Relaxed structures from a DFT study of an adlayer of CH3O on Si-terminated IrSi(011) (axes b < a < c)

They can include metastable forms and reference structures, such as a clean host or a free molecule. Learned potentials proposed many of the starting structures, and made any amorphous part.

A slab (C12H36Ir48O12Si48), relaxed in rev-vdW-DF2 with the first 48 atoms held:
156
Lattice="13.176 0 0 -5.5698 11.9409 0 0 0 25" pbc="T T F"
Si 6.923 2.416 6
Si -0.296 2.818 6
Si 2.237 5.401 6
Si 8.194 5.803 6
Si -2.449 8.386 6
Si 3.507 8.788 6
Si 6.04 11.371 6
Si -1.179 11.774 6
Ir 0.398 0.6 6.788
Ir 4.62 2.107 6.788
Ir 8.888 3.585 6.788
Ir -0.066 5.092 6.788
Ir 4.201 6.571 6.788
Ir 8.423 8.078 6.788
Ir -0.485 9.556 6.788
Ir 3.737 11.063 6.788
Ir 6.696 0.194 7.05
Ir 10.963 1.672 7.05
Ir 2.009 3.179 7.05
Ir 6.277 4.657 7.05
Ir -2.677 6.164 7.05
Ir 1.59 7.643 7.05
Ir 5.812 9.15 7.05
Ir -3.096 10.628 7.05
Si 2.703 0.961 7.837
Si 8.66 1.364 7.837
Si 11.193 3.947 7.837
Si 3.973 4.349 7.837
Si 6.506 6.932 7.837
Si -0.713 7.334 7.837
Si 1.82 9.917 7.837
Si 7.777 10.319 7.837
Si 12.434 0.724 8.916
Si 5.215 1.126 8.916
Si 7.747 3.709 8.916
Si 0.528 4.111 8.916
Si 3.061 6.694 8.916
Si 9.018 7.096 8.916
Si -1.625 9.68 8.916
Si 4.331 10.082 8.916
Ir 10.131 0.415 9.704
Ir 1.222 1.894 9.704
Ir 5.444 3.401 9.704
Ir 9.712 4.879 9.704
Ir 0.758 6.386 9.704
Ir 5.025 7.864 9.704
Ir -3.929 9.371 9.704
Ir 0.339 10.849 9.704
Ir 7.489 1.468 9.94
Ir 11.789 2.939 9.891
Ir 2.81 4.465 9.869
Ir 2.446 8.946 9.914
Ir 6.617 10.452 9.88
Ir -2.27 11.899 9.904
Ir 7.127 5.957 9.964
Ir -1.843 7.495 9.962
Si 3.514 2.25 10.684
Si 9.502 2.614 10.705
Si -1.174 5.226 10.663
Si 4.784 5.63 10.682
Si 7.299 8.268 10.682
Si 0.147 8.656 10.713
Si -4.558 11.589 10.688
Si 2.635 11.232 10.763
Si 8.517 4.84 11.834
Si -3.411 8.29 11.842
Si 5.15 11.334 11.832
Si 0.072 2.005 11.89
Si 6.084 2.299 11.946
Si 1.378 5.393 11.902
Si 3.881 8.056 11.924
Si -0.93 10.896 11.858
Ir 2.121 3.178 12.426
Ir 6.129 4.655 12.435
Ir -2.611 6.022 12.424
Ir 1.474 7.651 12.416
Ir 10.905 1.728 12.533
Ir 6.014 9.105 12.493
Ir -3.279 10.608 12.515
Ir 1.038 11.897 12.508
Ir 7.889 6.979 12.58
Ir 4.062 1.192 12.695
Ir 8.369 2.746 12.704
Ir -0.558 4.19 12.669
Ir 3.644 5.783 12.702
Ir -1.212 8.622 12.656
Ir 7.39 11.734 12.652
Ir 3.312 10.354 12.792
Si -0.383 6.465 13.537
Si 1.787 0.904 13.556
Si 4.29 3.477 13.579
Si 10.333 3.879 13.627
Si 5.622 6.896 13.592
Si 7.992 9.648 13.894
Si 9.549 0.393 14.063
O 1.915 9.079 14.292
O 8.334 7.991 14.42
Si 0.876 10.491 14.364
O 8.29 1.439 14.57
O -0.597 9.607 14.605
H -2.884 7.5 14.971
H -2.564 10.152 15.01
H 3.237 7.732 15.132
O 1.717 1.158 15.192
O 4.43 3.627 15.228
O -0.047 6.504 15.183
O 10.065 3.927 15.272
O 5.609 7.012 15.252
H -0.367 1.178 15.382
H 1.866 5.669 15.419
C 9.275 7.525 15.395
O 7.861 10.306 15.43
H 6.57 1.995 15.533
H 0.521 4.506 15.495
C 2.556 8.521 15.471
C -1.604 10.061 15.537
O 4.62 11.758 15.492
C 7.644 1.927 15.749
H 6.617 5.213 15.656
H 8.978 6.507 15.681
C 0.826 5.531 15.767
H 4.193 1.667 15.932
H -1.339 11.052 15.932
O 1.184 11.14 15.85
C 0.547 1.339 15.976
H 8.05 2.924 15.98
H 3.135 9.31 15.97
H -1.923 5.464 16.065
H 1.787 8.098 16.131
H 5.931 9.964 16.142
C 6.076 6.026 16.169
C 4.116 2.713 16.269
C 10.83 4.485 16.332
H 9.24 8.198 16.264
H 10.386 1.686 16.438
H 0.539 2.367 16.38
H -1.677 9.327 16.354
C 6.978 9.789 16.429
H 7.801 1.24 16.587
H 3.088 2.881 16.627
H -1.52 3.808 16.609
H 7.118 8.709 16.58
C 10.418 0.607 16.658
H 5.223 5.586 16.707
H 0.563 0.623 16.811
H 0.786 5.654 16.861
H 6.75 6.514 16.894
H 11.404 0.354 17.07
H 4.822 2.888 17.098
H 10.165 4.598 17.204
H 0.522 9.685 17.224
C 1.012 10.671 17.178
H 9.656 0.377 17.422
H 7.199 10.315 17.372
H 1.995 10.594 17.67
H 0.395 11.394 17.737

A slab (C12H36Ir48O12Si48), relaxed in rev-vdW-DF2 with the first 48 atoms held:
156
Lattice="13.176 0 0 -5.5698 11.9409 0 0 0 25" pbc="T T F"
Si 6.923 2.416 6
Si -0.296 2.818 6
Si 2.237 5.401 6
Si 8.194 5.803 6
Si -2.449 8.386 6
Si 3.507 8.788 6
Si 6.04 11.371 6
Si -1.179 11.774 6
Ir 0.398 0.6 6.788
Ir 4.62 2.107 6.788
Ir 8.888 3.585 6.788
Ir -0.066 5.092 6.788
Ir 4.201 6.571 6.788
Ir 8.423 8.078 6.788
Ir -0.485 9.556 6.788
Ir 3.737 11.063 6.788
Ir 6.696 0.194 7.05
Ir 10.963 1.672 7.05
Ir 2.009 3.179 7.05
Ir 6.277 4.657 7.05
Ir -2.677 6.164 7.05
Ir 1.59 7.643 7.05
Ir 5.812 9.15 7.05
Ir -3.096 10.628 7.05
Si 2.703 0.961 7.837
Si 8.66 1.364 7.837
Si 11.193 3.947 7.837
Si 3.973 4.349 7.837
Si 6.506 6.932 7.837
Si -0.713 7.334 7.837
Si 1.82 9.917 7.837
Si 7.777 10.319 7.837
Si 12.434 0.724 8.916
Si 5.215 1.126 8.916
Si 7.747 3.709 8.916
Si 0.528 4.111 8.916
Si 3.061 6.694 8.916
Si 9.018 7.096 8.916
Si -1.625 9.68 8.916
Si 4.331 10.082 8.916
Ir 10.131 0.415 9.704
Ir 1.222 1.894 9.704
Ir 5.444 3.401 9.704
Ir 9.712 4.879 9.704
Ir 0.758 6.386 9.704
Ir 5.025 7.864 9.704
Ir -3.929 9.371 9.704
Ir 0.339 10.849 9.704
Ir 7.488 1.484 9.876
Ir 11.784 2.947 9.928
Ir 2.812 4.489 9.872
Ir -1.884 7.446 9.866
Ir 6.614 10.456 9.876
Ir 3.33 0.015 10.001
Ir 7.13 5.968 9.992
Ir 2.452 8.987 9.967
Si 3.518 2.314 10.702
Si 9.477 2.618 10.743
Si -1.173 5.23 10.665
Si 4.823 5.613 10.694
Si 7.303 8.272 10.695
Si 0.114 8.601 10.667
Si 2.645 11.263 10.715
Si -4.557 11.591 10.683
Si 0.084 2.039 11.896
Si 6.094 2.344 11.897
Si 8.461 4.855 11.867
Si 1.334 5.409 11.918
Si 3.892 8.024 11.886
Si -3.405 8.31 11.855
Si -0.92 10.882 11.888
Si 5.12 11.366 11.868
Ir 6.668 0.022 12.366
Ir 2.166 3.193 12.45
Ir -2.618 6.074 12.369
Ir 1.48 7.743 12.46
Ir 5.99 9.13 12.473
Ir -3.287 10.595 12.519
Ir 4.077 1.102 12.644
Ir 10.915 1.722 12.611
Ir 6.05 4.65 12.562
Ir 3.58 5.838 12.633
Ir 7.885 7.015 12.617
Ir -1.15 8.657 12.64
Ir 7.389 11.752 12.629
Ir -0.571 4.211 12.699
Ir 3.221 10.128 12.707
Ir 8.364 2.753 12.763
Si 1.791 0.91 13.528
Si 10.325 3.941 13.587
Si -0.406 6.495 13.566
Si 5.604 6.922 13.589
Si 0.823 9.829 13.571
Si 4.156 3.728 13.89
Si 7.978 9.694 13.889
O 4.729 2.155 14.451
O 8.357 8.07 14.491
O 3.88 11.106 14.526
Si 9.997 0.824 14.554
O 8.549 1.636 14.886
H 9.947 6.875 15.083
H -2.88 8.625 15.082
O 1.705 1.134 15.161
O 10.217 4.185 15.236
O -0.237 6.669 15.213
O 5.485 7.13 15.239
O 0.724 10.074 15.216
H 6.913 0.429 15.319
H 0.13 2.504 15.298
H 1.832 4.935 15.265
H 8.367 5.165 15.257
C -3.643 7.864 15.309
O 3.794 4.254 15.435
H 4.645 9.357 15.364
O 7.818 10.46 15.366
H 3.048 6.21 15.577
C 3.945 10.159 15.631
H -1.321 10.291 15.623
H 4.855 0.617 15.81
C 7.604 1.113 15.827
C 4.494 1.652 15.79
C 2.766 5.166 15.8
H 2.935 9.759 15.789
C 0.637 1.718 15.889
C 9.013 4.548 15.903
H 6.13 5.245 15.891
O 10.782 0.757 16.015
H 3.432 1.683 16.04
H -0.463 4.719 15.951
C -0.411 9.833 16.05
H -0.093 0.943 16.147
H 8.446 3.653 16.196
H -0.574 8.752 16.17
H 7.058 1.961 16.257
C -0.533 5.768 16.274
C 6 6.275 16.255
H 9.23 7.93 16.366
H 5.064 2.277 16.488
H 6.792 8.993 16.462
H 4.297 10.688 16.524
H 8.12 0.566 16.634
H -1.554 5.944 16.65
H 6.97 6.664 16.61
C 7.316 9.952 16.593
H 1.055 2.175 16.802
H 11.33 2.632 16.762
H 9.277 5.122 16.806
H 2.597 5.059 16.884
H -0.204 10.289 17.03
H 6.612 10.688 17.011
C 10.791 1.721 17.06
H 0.186 5.953 17.086
H 5.288 6.264 17.094
H 8.149 9.821 17.305
H 9.769 2.011 17.352
H 11.29 1.266 17.929

A slab (C12H36Ir48O12Si48), relaxed in rev-vdW-DF2 with the first 48 atoms held:
156
Lattice="13.176 0 0 -5.5698 11.9409 0 0 0 25" pbc="T T F"
Si 6.923 2.416 6
Si -0.296 2.818 6
Si 2.237 5.401 6
Si 8.194 5.803 6
Si -2.449 8.386 6
Si 3.507 8.788 6
Si 6.04 11.371 6
Si -1.179 11.774 6
Ir 0.398 0.6 6.788
Ir 4.62 2.107 6.788
Ir 8.888 3.585 6.788
Ir -0.066 5.092 6.788
Ir 4.201 6.571 6.788
Ir 8.423 8.078 6.788
Ir -0.485 9.556 6.788
Ir 3.737 11.063 6.788
Ir 6.696 0.194 7.05
Ir 10.963 1.672 7.05
Ir 2.009 3.179 7.05
Ir 6.277 4.657 7.05
Ir -2.677 6.164 7.05
Ir 1.59 7.643 7.05
Ir 5.812 9.15 7.05
Ir -3.096 10.628 7.05
Si 2.703 0.961 7.837
Si 8.66 1.364 7.837
Si 11.193 3.947 7.837
Si 3.973 4.349 7.837
Si 6.506 6.932 7.837
Si -0.713 7.334 7.837
Si 1.82 9.917 7.837
Si 7.777 10.319 7.837
Si 12.434 0.724 8.916
Si 5.215 1.126 8.916
Si 7.747 3.709 8.916
Si 0.528 4.111 8.916
Si 3.061 6.694 8.916
Si 9.018 7.096 8.916
Si -1.625 9.68 8.916
Si 4.331 10.082 8.916
Ir 10.131 0.415 9.704
Ir 1.222 1.894 9.704
Ir 5.444 3.401 9.704
Ir 9.712 4.879 9.704
Ir 0.758 6.386 9.704
Ir 5.025 7.864 9.704
Ir -3.929 9.371 9.704
Ir 0.339 10.849 9.704
Ir 7.49 1.481 9.878
Ir 11.782 2.944 9.926
Ir 2.813 4.49 9.871
Ir -1.885 7.446 9.87
Ir 6.614 10.456 9.875
Ir 3.327 0.004 9.989
Ir 7.124 5.964 9.997
Ir 2.451 8.985 9.96
Si 3.507 2.318 10.683
Si -1.177 5.235 10.659
Si 4.807 5.615 10.72
Si 7.306 8.268 10.696
Si 0.118 8.597 10.659
Si 2.65 11.256 10.717
Si -4.56 11.59 10.68
Si 9.478 2.619 10.754
Si 0.095 2.04 11.893
Si 6.104 2.34 11.88
Si 8.463 4.858 11.865
Si 1.36 5.41 11.925
Si 3.888 8.01 11.884
Si -3.41 8.298 11.861
Si -0.914 10.864 11.871
Si 5.117 11.363 11.869
Ir 6.671 0.013 12.366
Ir -2.615 6.056 12.399
Ir 2.195 3.196 12.472
Ir 1.482 7.743 12.458
Ir 5.983 9.129 12.461
Ir -3.291 10.594 12.509
Ir 4.078 1.081 12.59
Ir 10.901 1.714 12.623
Ir 6.053 4.638 12.575
Ir 7.884 7.011 12.626
Ir -1.157 8.652 12.625
Ir 7.388 11.766 12.628
Ir -0.55 4.199 12.66
Ir 3.597 5.84 12.691
Ir 3.22 10.117 12.713
Ir 8.367 2.771 12.774
Si 1.809 0.906 13.521
Si -0.41 6.498 13.529
Si 10.362 3.931 13.604
Si 5.612 6.938 13.609
Si 0.819 9.823 13.569
Si 4.206 3.691 13.914
Si 7.947 9.713 13.872
O 4.67 2.058 14.392
O 8.346 8.125 14.503
O 3.915 11.092 14.514
Si 9.908 0.844 14.571
O 8.352 1.53 14.788
H -2.904 7.425 14.89
O 1.786 1.173 15.164
O -0.335 6.518 15.199
O 0.664 10.09 15.21
O 10.398 3.865 15.276
O 5.547 7.129 15.263
O 7.761 10.494 15.344
O 4.022 4.4 15.414
C -3.686 8.019 15.378
H 4.187 9.239 15.405
H 5.568 0.546 15.452
H 0.274 2.577 15.499
C 4.787 1.303 15.612
H 1.717 6.43 15.612
H -3.296 9.025 15.593
H -1.392 10.256 15.564
H -0.193 0.859 15.713
H 6.99 2.742 15.72
H 0.835 4.875 15.729
H 6.556 5.354 15.746
C 3.783 10.224 15.678
H 3.825 0.832 15.852
C 0.614 1.587 15.859
C 0.764 5.96 15.915
H 2.722 10.148 15.946
C 7.868 2.141 15.989
H 9.088 5.334 15.964
H -0.649 8.696 16.049
C -0.492 9.784 15.995
O 10.619 0.78 16.057
H -2.334 5.7 16.147
C 10.08 4.909 16.187
C 6.194 6.287 16.211
H 9.164 7.537 16.311
H 6.525 9.11 16.326
H 5.082 1.982 16.42
H 8.626 2.803 16.421
H 2.699 3.129 16.43
C 7.201 9.953 16.535
H 4.37 10.652 16.497
C 3.378 3.976 16.604
H 7.585 1.363 16.718
H 7.049 6.827 16.652
H 11.42 2.537 16.838
H 0.866 1.657 16.929
H 2.808 4.821 17.017
H 5.479 6.032 17.008
H 0.592 6.136 16.989
H -0.321 10.186 17.006
H 6.636 10.75 17.04
C 10.946 1.6 17.159
H 10.059 4.48 17.202
H 8.007 9.615 17.211
H 4.132 3.683 17.355
H 11.644 1.041 17.803
H 10.048 1.837 17.753

A slab (C12H36Ir48O12Si48), relaxed in rev-vdW-DF2 with the first 48 atoms held:
156
Lattice="13.176 0 0 -5.5698 11.9409 0 0 0 25" pbc="T T F"
Si 6.923 2.416 6
Si -0.296 2.818 6
Si 2.237 5.401 6
Si 8.194 5.803 6
Si -2.449 8.386 6
Si 3.507 8.788 6
Si 6.04 11.371 6
Si -1.179 11.774 6
Ir 0.398 0.6 6.788
Ir 4.62 2.107 6.788
Ir 8.888 3.585 6.788
Ir -0.066 5.092 6.788
Ir 4.201 6.571 6.788
Ir 8.423 8.078 6.788
Ir -0.485 9.556 6.788
Ir 3.737 11.063 6.788
Ir 6.696 0.194 7.05
Ir 10.963 1.672 7.05
Ir 2.009 3.179 7.05
Ir 6.277 4.657 7.05
Ir -2.677 6.164 7.05
Ir 1.59 7.643 7.05
Ir 5.812 9.15 7.05
Ir -3.096 10.628 7.05
Si 2.703 0.961 7.837
Si 8.66 1.364 7.837
Si 11.193 3.947 7.837
Si 3.973 4.349 7.837
Si 6.506 6.932 7.837
Si -0.713 7.334 7.837
Si 1.82 9.917 7.837
Si 7.777 10.319 7.837
Si 12.434 0.724 8.916
Si 5.215 1.126 8.916
Si 7.747 3.709 8.916
Si 0.528 4.111 8.916
Si 3.061 6.694 8.916
Si 9.018 7.096 8.916
Si -1.625 9.68 8.916
Si 4.331 10.082 8.916
Ir 10.131 0.415 9.704
Ir 1.222 1.894 9.704
Ir 5.444 3.401 9.704
Ir 9.712 4.879 9.704
Ir 0.758 6.386 9.704
Ir 5.025 7.864 9.704
Ir -3.929 9.371 9.704
Ir 0.339 10.849 9.704
Ir 7.49 1.481 9.878
Ir 11.782 2.943 9.926
Ir 2.813 4.49 9.871
Ir -1.885 7.446 9.87
Ir 6.614 10.456 9.876
Ir 3.327 0.004 9.989
Ir 7.124 5.965 9.997
Ir 2.45 8.984 9.96
Si 3.507 2.318 10.683
Si -1.177 5.235 10.658
Si 4.807 5.615 10.72
Si 7.306 8.268 10.696
Si 0.118 8.597 10.659
Si 2.65 11.256 10.717
Si -4.56 11.59 10.68
Si 9.478 2.619 10.753
Si 0.095 2.039 11.892
Si 6.104 2.34 11.88
Si 8.463 4.858 11.865
Si 1.36 5.409 11.925
Si 3.889 8.009 11.884
Si -3.409 8.299 11.861
Si -0.914 10.864 11.871
Si 5.117 11.362 11.869
Ir 6.671 0.012 12.366
Ir -2.615 6.056 12.399
Ir 2.195 3.195 12.473
Ir 1.483 7.742 12.458
Ir 5.983 9.128 12.462
Ir -3.291 10.594 12.51
Ir 4.078 1.081 12.59
Ir 10.901 1.714 12.623
Ir 6.053 4.637 12.575
Ir 7.886 7.011 12.626
Ir -1.156 8.652 12.627
Ir 7.389 11.766 12.628
Ir -0.55 4.198 12.659
Ir 3.598 5.84 12.692
Ir 3.221 10.117 12.712
Ir 8.366 2.771 12.774
Si 1.808 0.906 13.522
Si -0.41 6.497 13.529
Si 10.361 3.931 13.604
Si 5.613 6.937 13.609
Si 0.821 9.823 13.569
Si 4.206 3.69 13.914
Si 7.947 9.712 13.873
O 4.67 2.056 14.393
O 8.349 8.126 14.504
O 3.911 11.091 14.514
Si 9.907 0.843 14.571
O 8.352 1.531 14.787
H -2.904 7.418 14.891
O 1.787 1.172 15.165
O -0.332 6.509 15.2
O 0.674 10.088 15.212
O 10.395 3.865 15.275
O 5.553 7.125 15.264
O 7.762 10.495 15.345
H 5.571 0.543 15.448
O 4.02 4.4 15.414
C -3.68 8.022 15.376
H 4.247 9.244 15.396
H 0.283 2.583 15.51
C 4.788 1.298 15.611
H -3.283 9.027 15.579
H -1.38 10.253 15.578
H -0.194 0.866 15.711
H 6.987 2.738 15.72
H 0.899 4.889 15.659
H 6.553 5.342 15.738
H 1.712 6.485 15.657
C 3.804 10.211 15.671
H 3.827 0.824 15.848
C 0.617 1.588 15.862
C 0.774 5.956 15.909
H 2.745 10.095 15.93
C 7.867 2.139 15.988
H 9.09 5.342 15.959
C -0.478 9.779 16.001
O 10.618 0.779 16.057
H -0.636 8.69 16.051
C 10.078 4.911 16.186
H -2.331 5.697 16.151
C 6.201 6.277 16.206
H 9.171 7.552 16.315
H 6.559 9.096 16.348
H 5.082 1.975 16.421
H 8.623 2.803 16.421
H 2.713 3.12 16.441
C 7.218 9.956 16.544
H 4.367 10.656 16.497
C 3.386 3.973 16.608
H 7.063 6.81 16.642
H 7.585 1.359 16.716
H 11.421 2.537 16.835
H 0.869 1.649 16.933
H 2.812 4.814 17.024
H 5.49 6.027 17.008
H 0.57 6.058 16.986
H -0.301 10.177 17.013
H 6.636 10.747 17.041
C 10.945 1.601 17.158
H 10.05 4.481 17.201
H 8.033 9.645 17.221
H 4.148 3.687 17.356
H 11.642 1.042 17.803
H 10.048 1.84 17.751

A slab (C14H42Ir48O14Si48), relaxed in rev-vdW-DF2 with the first 48 atoms held:
166
Lattice="13.176 0 0 -5.5698 11.9409 0 0 0 25" pbc="T T F"
Si 6.923 2.416 6
Si -0.296 2.818 6
Si 2.237 5.401 6
Si 8.194 5.803 6
Si -2.449 8.386 6
Si 3.507 8.788 6
Si 6.04 11.371 6
Si -1.179 11.774 6
Ir 0.398 0.6 6.788
Ir 4.62 2.107 6.788
Ir 8.888 3.585 6.788
Ir -0.066 5.092 6.788
Ir 4.201 6.571 6.788
Ir 8.423 8.078 6.788
Ir -0.485 9.556 6.788
Ir 3.737 11.063 6.788
Ir 6.696 0.194 7.05
Ir 10.963 1.672 7.05
Ir 2.009 3.179 7.05
Ir 6.277 4.657 7.05
Ir -2.677 6.164 7.05
Ir 1.59 7.643 7.05
Ir 5.812 9.15 7.05
Ir -3.096 10.628 7.05
Si 2.703 0.961 7.837
Si 8.66 1.364 7.837
Si 11.193 3.947 7.837
Si 3.973 4.349 7.837
Si 6.506 6.932 7.837
Si -0.713 7.334 7.837
Si 1.82 9.917 7.837
Si 7.777 10.319 7.837
Si 12.434 0.724 8.916
Si 5.215 1.126 8.916
Si 7.747 3.709 8.916
Si 0.528 4.111 8.916
Si 3.061 6.694 8.916
Si 9.018 7.096 8.916
Si -1.625 9.68 8.916
Si 4.331 10.082 8.916
Ir 10.131 0.415 9.704
Ir 1.222 1.894 9.704
Ir 5.444 3.401 9.704
Ir 9.712 4.879 9.704
Ir 0.758 6.386 9.704
Ir 5.025 7.864 9.704
Ir -3.929 9.371 9.704
Ir 0.339 10.849 9.704
Ir 7.482 1.464 9.935
Ir 11.783 2.93 9.911
Ir 2.809 4.469 9.869
Ir -1.856 7.479 9.935
Ir 6.611 10.446 9.874
Ir 7.111 5.937 9.975
Ir 2.462 8.991 9.975
Ir -2.251 11.933 9.982
Si -1.171 5.217 10.628
Si 3.526 2.292 10.697
Si 9.497 2.61 10.709
Si 4.797 5.611 10.692
Si 7.289 8.256 10.668
Si 0.134 8.641 10.676
Si -4.571 11.588 10.684
Si 2.642 11.263 10.762
Si 8.413 4.793 11.835
Si -3.451 8.245 11.823
Si -0.923 10.808 11.835
Si 5.139 11.339 11.843
Si 0.083 1.981 11.89
Si 6.066 2.235 11.907
Si 1.354 5.325 11.894
Si 3.889 8.027 11.88
Ir -2.668 5.986 12.328
Ir 1.395 7.581 12.385
Ir 2.174 3.14 12.457
Ir 6.023 4.568 12.523
Ir 6.038 9.098 12.494
Ir -3.316 10.541 12.494
Ir 1.058 11.813 12.496
Ir 4.043 1.012 12.622
Ir 10.898 1.711 12.591
Ir -0.594 4.149 12.638
Ir 7.849 6.947 12.565
Ir -1.251 8.571 12.614
Ir 8.341 2.689 12.697
Ir 3.604 5.83 12.662
Ir 3.332 10.183 12.701
Ir 7.386 11.712 12.662
Si 1.773 0.881 13.548
Si -0.477 6.421 13.478
Si 10.284 3.926 13.571
Si 5.613 6.873 13.587
Si 4.154 3.683 13.897
Si 8.062 9.602 13.897
O 1.875 8.905 14.235
Si 0.903 10.376 14.335
O 4.615 2.074 14.416
O 8.31 7.925 14.438
Si 9.865 0.959 14.539
O -0.593 9.527 14.568
O 3.957 11.187 14.62
O 8.284 1.551 14.758
H -2.872 7.438 14.857
O -0.281 6.455 15.148
H 2.983 7.401 15.119
H 4.858 9.369 15.085
H -2.53 10.065 15.086
O 1.719 1.145 15.198
O 9.94 4.088 15.192
H 1.584 5.536 15.346
O 5.579 7.059 15.251
C 9.306 7.37 15.312
H -0.032 2.275 15.386
O 3.952 4.427 15.39
C 2.301 8.203 15.431
O 8.063 10.3 15.433
H 0.197 4.448 15.537
H 9.055 6.313 15.458
C 4.788 10.386 15.487
H 5.796 10.81 15.528
H 5.39 0.637 15.641
H 6.943 2.875 15.553
C -1.575 9.824 15.576
C 4.665 1.454 15.71
H 6.593 5.276 15.7
C 0.562 5.467 15.745
H -0.152 0.581 15.912
C 0.51 1.453 15.885
C 7.746 2.214 15.905
H 1.414 7.789 15.924
O 1.264 10.961 15.851
H 3.669 1.094 15.997
O 10.659 1.249 15.972
H 2.827 8.896 16.093
H -1.99 5.395 16.236
C 6.187 6.178 16.19
H -1.679 8.943 16.227
H -1.263 10.693 16.167
C 10.712 4.408 16.336
H 9.286 7.907 16.27
H 5.03 2.19 16.436
H 8.509 2.827 16.398
H 2.508 3.305 16.419
H -1.692 3.642 16.513
H 4.343 10.362 16.495
H 7.34 1.462 16.599
C 3.286 4.065 16.587
H 7.052 8.887 16.613
H 7.008 6.703 16.704
C 7.686 9.784 16.696
H 0.57 5.639 16.833
H 0.771 1.757 16.913
H 5.438 5.87 16.935
H 2.826 4.966 17.02
H 10.031 4.425 17.205
H 0.579 9.52 17.23
C 1.062 10.508 17.178
H 7.129 10.561 17.248
C 10.273 0.949 17.302
H 4.006 3.677 17.328
H 8.584 9.541 17.292
H 9.3 0.433 17.362
H 2.034 10.448 17.696
H 0.429 11.233 17.72
H 11.038 0.305 17.77
H 10.204 1.883 17.885

A slab (C14H42Ir48O14Si48), relaxed in rev-vdW-DF2 with the first 48 atoms held:
166
Lattice="13.176 0 0 -5.5698 11.9409 0 0 0 25" pbc="T T F"
Si 6.923 2.416 6
Si -0.296 2.818 6
Si 2.237 5.401 6
Si 8.194 5.803 6
Si -2.449 8.386 6
Si 3.507 8.788 6
Si 6.04 11.371 6
Si -1.179 11.774 6
Ir 0.398 0.6 6.788
Ir 4.62 2.107 6.788
Ir 8.888 3.585 6.788
Ir -0.066 5.092 6.788
Ir 4.201 6.571 6.788
Ir 8.423 8.078 6.788
Ir -0.485 9.556 6.788
Ir 3.737 11.063 6.788
Ir 6.696 0.194 7.05
Ir 10.963 1.672 7.05
Ir 2.009 3.179 7.05
Ir 6.277 4.657 7.05
Ir -2.677 6.164 7.05
Ir 1.59 7.643 7.05
Ir 5.812 9.15 7.05
Ir -3.096 10.628 7.05
Si 2.703 0.961 7.837
Si 8.66 1.364 7.837
Si 11.193 3.947 7.837
Si 3.973 4.349 7.837
Si 6.506 6.932 7.837
Si -0.713 7.334 7.837
Si 1.82 9.917 7.837
Si 7.777 10.319 7.837
Si 12.434 0.724 8.916
Si 5.215 1.126 8.916
Si 7.747 3.709 8.916
Si 0.528 4.111 8.916
Si 3.061 6.694 8.916
Si 9.018 7.096 8.916
Si -1.625 9.68 8.916
Si 4.331 10.082 8.916
Ir 10.131 0.415 9.704
Ir 1.222 1.894 9.704
Ir 5.444 3.401 9.704
Ir 9.712 4.879 9.704
Ir 0.758 6.386 9.704
Ir 5.025 7.864 9.704
Ir -3.929 9.371 9.704
Ir 0.339 10.849 9.704
Ir 7.48 1.44 9.931
Ir 11.782 2.924 9.868
Ir 2.816 4.486 9.886
Ir -1.858 7.462 9.929
Ir 2.435 8.936 9.909
Ir 6.611 10.43 9.893
Ir 7.12 5.945 9.994
Ir -2.258 11.914 9.971
Si -1.161 5.199 10.635
Si 3.516 2.287 10.673
Si 9.481 2.611 10.679
Si 4.803 5.644 10.693
Si 7.28 8.26 10.693
Si 0.128 8.635 10.677
Si -4.574 11.586 10.674
Si 2.65 11.212 10.755
Si 8.421 4.822 11.842
Si -3.428 8.206 11.784
Si -0.942 10.779 11.826
Si 5.169 11.287 11.809
Si 0.081 1.963 11.883
Si 6.061 2.165 11.898
Si 1.366 5.335 11.905
Si 3.832 8.105 11.864
Ir 2.147 3.117 12.428
Ir -2.633 5.938 12.361
Ir 1.406 7.602 12.389
Ir 10.909 1.708 12.451
Ir 5.971 4.415 12.453
Ir -3.333 10.511 12.468
Ir 1.045 11.809 12.476
Ir 4.015 0.985 12.578
Ir -0.569 4.132 12.643
Ir 7.935 7.028 12.566
Ir -1.256 8.552 12.617
Ir 6.017 9.049 12.574
Ir 8.344 2.697 12.687
Ir 3.646 5.873 12.681
Ir 7.394 11.697 12.651
Ir 3.332 10.341 12.798
Si -0.458 6.404 13.509
Si 1.764 0.873 13.565
Si 10.316 3.82 13.579
Si 4.022 3.66 13.853
Si 5.313 7.149 13.918
Si 8.018 9.599 13.92
Si 9.721 0.373 14.034
O 6.454 5.793 14.169
O 1.799 8.964 14.231
Si 0.843 10.425 14.343
O 4.414 2.061 14.43
O 8.371 7.932 14.474
O -0.655 9.601 14.63
O 8.483 1.236 14.828
H -2.734 7.928 14.839
H 6.286 1.286 14.882
H -2.601 10.293 14.919
O 1.788 1.022 15.222
O 10.009 4.002 15.207
H 7.825 4.66 15.203
O -0.272 6.403 15.18
H 9.565 6.436 15.249
H 2.697 7.377 15.159
C 9.51 7.531 15.263
O 5.136 11.843 15.303
C 5.452 1.789 15.379
O 3.877 4.376 15.383
C 6.986 5.331 15.424
H 1.642 5.582 15.432
O 8.03 10.317 15.428
H 0.31 4.418 15.521
O 5.147 7.701 15.487
C 2.139 8.271 15.454
C -1.661 10.194 15.481
H -0.269 0.81 15.621
H 5.802 2.733 15.817
C 0.606 5.448 15.779
H -1.361 11.2 15.802
O 1.228 10.994 15.86
C 0.637 1.29 16.02
H 6.193 4.803 15.973
H 7.335 6.195 16.004
H 1.216 7.985 15.973
H 4.989 9.906 16.031
H 0.474 2.381 16.079
H 2.769 8.921 16.068
H 5.033 1.152 16.174
C 8.525 1.663 16.19
H 8.166 2.699 16.246
H 2.97 2.734 16.336
H 9.372 7.897 16.291
H 3.554 10.936 16.343
C 4.655 10.923 16.283
H 11.616 3.334 16.36
C 10.832 4.108 16.355
H -1.877 5.103 16.409
H -1.805 9.545 16.36
H 9.548 1.623 16.591
C 3.399 3.722 16.561
H 4.097 6.273 16.602
C 4.76 7.137 16.733
H 7.175 8.873 16.683
C 7.749 9.813 16.717
H 7.871 1.01 16.789
H 0.558 5.583 16.872
H 0.832 0.908 17.036
H 2.629 4.351 17.033
H 10.194 3.963 17.243
H 0.334 9.62 17.184
C 0.884 10.572 17.168
H 4.227 3.601 17.283
H 5.647 6.82 17.305
H 4.242 7.914 17.32
H -4.485 9.648 17.271
H 7.165 10.564 17.269
H 5.058 11.217 17.267
H 0.26 11.343 17.653
H 1.806 10.452 17.762
